Relaxed crystal structures

Rb4RuO4 (C2/m), relaxed in r2SCAN:
{"group": "C2/m", "cell": {"a": 9.67, "b": 6.48, "c": 6.363, "beta": 106.45}, "sites": [["Rb", "4i", 0.1893, 0, 0.5867], ["Rb", "4i", 0.377, 0, 0.1419], ["Ru", "2a", 0, 0, 0], ["O", "8j", 0.1026, 0.2064, 0.1931]]}

NaRuO3 (R-3c), relaxed in r2SCAN:
{"group": "R-3c", "cell": {"a": 5.352, "c": 13.007}, "sites": [["Na", "6a", 0, 0, 0.25], ["Ru", "6b", 0, 0, 0], ["O", "18e", 0.4239, 0, 0.25]]}

AgRuO3 (R-3), relaxed in r2SCAN:
{"group": "R-3", "cell": {"a": 5.244, "c": 15.993}, "sites": [["Ag", "6c", 0, 0, 0.3618], ["Ru", "6c", 0, 0, 0.1623], ["O", "18f", 0.3269, 0.0444, 0.2333]]}

KRuO3 (R-3), relaxed in r2SCANh:
{"group": "R-3", "cell": {"a": 5.291, "c": 17.849}, "sites": [["K", "6c", 0, 0, 0.3581], ["Ru", "6c", 0, 0, 0.1648], ["O", "18f", 0.3297, 0.0574, 0.2263]]}

RbNaRu2O6 (R3), relaxed in r2SCAN:
{"group": "R3", "cell": {"a": 5.317, "c": 19.986}, "sites": [["Rb", "3a", 0, 0, 0.351], ["Na", "3a", 0, 0, 0.5239], ["Ru", "3a", 0, 0, 0.1734], ["Ru", "3a", 0, 0, 0.8419], ["O", "9b", 0.3315, 0.0594, 0.2278], ["O", "9b", 0.6682, 0.9619, 0.7908]]}
